Relaxed surfaces of BiLi7Ca (P3m1)

Miller indices refer to the conventional cell with roughly a = 4.8 Å, c = 9.9 Å. A slab's termination, or an adsorbate's site, needn't be the most stable one. Unless it was free, the lattice is the bulk crystal's, which may come from another functional.

A (11-20) slab with N added as an adsorbate (3 Bi, 3 Ca, 21 Li and 1 N atoms), relaxed in RPBE with the first 18 atoms held:
28
Lattice="8.4565 0 0 0 10.0718 0 0 0 19.9024" pbc="T T F"
Li 6.347 5.329 5.61
Li 0.074 2.943 6.064
Bi 0.014 0.05 6.242
Li 2.677 1.205 6.327
Li 5.79 1.925 6.313
Ca 3.09 4.81 6.314
Li 0.091 7.198 6.292
Li 5.845 8.729 6.26
Li 2.739 8.366 6.47
Bi 4.228 0.009 8.701
Li 7.047 0.997 8.701
Li 1.409 1.978 8.701
Li 4.228 2.881 8.701
Ca 7.047 4.605 8.701
Li 1.409 6.12 8.701
Li 4.228 7.086 8.701
Li 7.047 8.138 8.701
Li 1.409 9.078 8.701
N 5.92 3.988 10.621
Li 5.64 2.048 10.896
Li 3.076 8.231 10.941
Ca 3.77 4.644 11.024
Li 2.593 1.105 11.091
Li 0.233 7.628 11.14
Li 5.906 9.028 11.14
Bi 8.389 0.365 11.165
Li 7.757 3.258 11.308
Li 6.397 5.788 11.279

A (11-20) slab with N added as an adsorbate (3 Bi, 3 Ca, 21 Li and 1 N atoms), relaxed in RPBE with the first 18 atoms held:
28
Lattice="8.4565 0 0 0 10.0718 0 0 0 19.9024" pbc="T T F"
Li 6.347 5.329 5.61
Li 0.074 2.943 6.064
Bi 0.014 0.05 6.242
Li 2.677 1.205 6.327
Li 5.79 1.925 6.313
Ca 3.09 4.81 6.314
Li 0.091 7.198 6.292
Li 5.845 8.729 6.26
Li 2.739 8.366 6.47
Bi 4.228 0.009 8.701
Li 7.047 0.997 8.701
Li 1.409 1.978 8.701
Li 4.228 2.881 8.701
Ca 7.047 4.605 8.701
Li 1.409 6.12 8.701
Li 4.228 7.086 8.701
Li 7.047 8.138 8.701
Li 1.409 9.078 8.701
N 4.771 6.825 10.721
Li 3.276 8.097 10.767
Li 2.629 1.08 11.049
Li 5.822 1.826 11.031
Ca 3.502 5.028 10.98
Li 5.754 8.539 11
Li 0.371 7.402 11.112
Bi 8.361 0.133 11.194
Li 0.115 3.087 11.354
Li 6.272 5.964 11.525

A (11-20) slab (3 Bi, 3 Ca and 21 Li atoms), relaxed in RPBE with the first 18 atoms held:
27
Lattice="8.4565 0 0 0 10.0718 0 0 0 19.9024" pbc="T T F"
Li 6.347 5.329 5.61
Li 0.074 2.943 6.064
Bi 0.014 0.05 6.242
Li 2.677 1.205 6.327
Li 5.79 1.925 6.313
Ca 3.09 4.81 6.314
Li 0.091 7.198 6.292
Li 5.845 8.729 6.26
Li 2.739 8.366 6.47
Bi 4.228 0.009 8.701
Li 7.047 0.997 8.701
Li 1.409 1.978 8.701
Li 4.228 2.881 8.701
Ca 7.047 4.605 8.701
Li 1.409 6.12 8.701
Li 4.228 7.086 8.701
Li 7.047 8.138 8.701
Li 1.409 9.078 8.701
Li 2.746 8.357 10.924
Li 2.677 1.195 11.072
Li 5.78 1.924 11.079
Ca 3.075 4.799 11.084
Li 0.088 7.202 11.102
Li 5.844 8.731 11.141
Bi 0.012 0.051 11.166
Li 0.06 2.937 11.332
Li 6.335 5.33 11.777
